Relaxed structures: Pm-3m RuAl(110) on Pnma AlO2H(100)

1 cell of RuAl(110) on 1 of AlO2H(100), with [001] along [010]; the film is strained by +3.5% and −4.9% in the plane and +1.5% along its normal. The learned potential PET-MAD placed the film on the substrate, for up to three pairs of terminations. DFT then relaxed up to 6 Å on each side of the interface, with the rest of the substrate held and the rest of the film rigid, and the same atoms of each slab alone.

The interface (14 Al, 8 H, 16 O and 6 Ru atoms), relaxed in r2SCAN+rVV10:
44
Lattice="2.834 0 0 0 4.3595 0 0 0 44.8" pbc="T T F"
H 0.71 1.529 7.028
O 0.71 0.562 7.061
Al 2.126 4.172 8.067
O 0.709 3.039 8.476
O 2.126 0.897 9.508
Al 0.709 1.977 9.977
H 2.124 3.987 10.512
O 2.126 3.042 10.832
O 0.709 1.313 11.851
H 0.709 0.367 12.192
Al 2.126 2.384 12.687
O 0.709 3.457 13.201
O 2.126 1.278 14.178
Al 0.709 0.204 14.692
H 2.126 2.547 15.187
O 2.126 3.492 15.529
O 0.709 0.867 16.54
H 0.709 1.812 16.881
Al 2.126 4.155 17.376
O 0.709 3.082 17.89
O 2.126 0.902 18.867
Al 0.709 1.976 19.381
H 2.126 3.992 19.876
O 2.126 3.047 20.217
O 0.709 1.316 21.238
H 0.709 0.369 21.561
Al 2.126 2.385 22.084
O 0.709 3.463 22.563
O 2.125 1.302 23.595
Al 0.708 0.184 24.046
H 2.125 2.663 24.726
O 2.125 3.633 24.895
Ru 2.124 4.146 27.143
Al 0.707 1.923 27.27
Ru 2.124 1.849 29.336
Al 0.707 4.042 29.276
Al 0.707 1.845 31.445
Ru 2.124 4.022 31.421
Ru 2.124 1.846 33.566
Al 0.707 4.026 33.552
Al 0.708 1.843 35.687
Ru 2.124 4.023 35.668
Ru 2.127 1.843 37.787
Al 0.709 4.023 37.798

The slab of Pnma AlO2H(100) alone (8 Al, 8 H and 16 O atoms), relaxed in r2SCAN+rVV10:
32
Lattice="2.834 0 0 0 4.3595 0 0 0 32" pbc="T T F"
O 0.71 0.562 7.007
H 0.71 1.529 6.974
Al 2.126 4.172 8.013
O 0.709 3.039 8.422
O 2.126 0.897 9.454
Al 0.709 1.977 9.924
H 2.124 3.987 10.458
O 2.126 3.042 10.778
O 0.709 1.313 11.797
H 0.709 0.367 12.139
Al 2.126 2.384 12.633
O 0.709 3.457 13.147
O 2.126 1.278 14.125
Al 0.709 0.204 14.639
H 2.126 2.547 15.133
O 2.126 3.492 15.475
O 0.709 0.867 16.486
H 0.709 1.812 16.827
Al 2.126 4.155 17.322
O 0.709 3.082 17.836
O 2.126 0.902 18.813
Al 0.709 1.976 19.327
H 2.126 3.992 19.822
O 2.126 3.047 20.164
O 0.709 1.316 21.179
H 0.708 0.368 21.488
Al 2.126 2.379 22.037
O 0.709 3.454 22.511
O 2.126 1.308 23.53
Al 0.709 0.184 23.949
O 2.126 3.81 24.961
H 2.126 2.851 25.064

The strained slab of Pm-3m RuAl(110) alone (6 Al and 6 Ru atoms), relaxed in r2SCAN+rVV10:
12
Lattice="2.834 0 0 0 4.3595 0 0 0 24" pbc="T T F"
Al 0.705 1.815 6.651
Ru 2.122 3.995 6.742
Ru 2.122 1.813 8.803
Al 0.705 3.993 8.845
Al 0.705 1.814 10.925
Ru 2.122 3.993 10.941
Ru 2.121 1.814 13.069
Al 0.705 3.994 13.054
Al 0.705 1.811 15.189
Ru 2.122 3.991 15.17
Ru 2.124 1.811 17.289
Al 0.706 3.991 17.3
